Relaxed crystal structures

LiLaCu2P2 (P-3m1), relaxed in r2SCAN:
{"group": "P-3m1", "cell": {"a": 4.043, "c": 6.857}, "sites": [["Li", "1a", 0, 0, 0], ["La", "1b", 0, 0, 0.5], ["Cu", "2d", "1/3", "2/3", 0.1535], ["P", "2d", "1/3", "2/3", 0.7766]]}

LiScCu2P2 (P-3m1), relaxed in r2SCAN:
{"group": "P-3m1", "cell": {"a": 3.891, "c": 6.425}, "sites": [["Li", "1a", 0, 0, 0], ["Sc", "1b", 0, 0, 0.5], ["Cu", "2d", "1/3", "2/3", 0.1938], ["P", "2d", "1/3", "2/3", 0.7489]]}

LiYAu2P2 (P-3m1), relaxed in r2SCAN:
{"group": "P-3m1", "cell": {"a": 4.189, "c": 7.254}, "sites": [["Li", "1a", 0, 0, 0], ["Y", "1b", 0, 0, 0.5], ["Au", "2d", "1/3", "2/3", 0.22], ["P", "2d", "1/3", "2/3", 0.7395]]}

LiCu2AlP2 (P-4m2), relaxed in r2SCAN:
{"group": "P-4m2", "cell": {"a": 3.959, "c": 5.537}, "sites": [["Al", "1a", 0, 0, 0], ["Li", "1b", 0.5, 0.5, 0], ["Cu", "1c", 0.5, 0.5, 0.5], ["Cu", "1d", 0, 0, 0.5], ["P", "2g", 0, 0.5, 0.2517]]}

LiCu2AlP2 (P-3m1), relaxed in r2SCAN:
{"group": "P-3m1", "cell": {"a": 3.852, "c": 6.922}, "sites": [["Li", "1a", 0, 0, 0], ["Al", "1b", 0, 0, 0.5], ["Cu", "2d", "1/3", "2/3", 0.3017], ["P", "2d", "1/3", "2/3", 0.7469]]}

LiLuCu2P2 (P-3m1), relaxed in r2SCAN:
{"group": "P-3m1", "cell": {"a": 3.931, "c": 6.524}, "sites": [["Li", "1a", 0, 0, 0], ["Lu", "1b", 0, 0, 0.5], ["Cu", "2d", "1/3", "2/3", 0.1801], ["P", "2d", "1/3", "2/3", 0.7564]]}

LiLaAg2P2 (P-3m1), relaxed in r2SCAN:
{"group": "P-3m1", "cell": {"a": 4.307, "c": 7.052}, "sites": [["Li", "1a", 0, 0, 0], ["La", "1b", 0, 0, 0.5], ["Ag", "2d", "1/3", "2/3", 0.1567], ["P", "2d", "1/3", "2/3", 0.7488]]}

LiLaAu2P2 (P-3m1), relaxed in r2SCAN:
{"group": "P-3m1", "cell": {"a": 4.255, "c": 7.341}, "sites": [["Li", "1a", 0, 0, 0], ["La", "1b", 0, 0, 0.5], ["Au", "2d", "1/3", "2/3", 0.199], ["P", "2d", "1/3", "2/3", 0.7535]]}
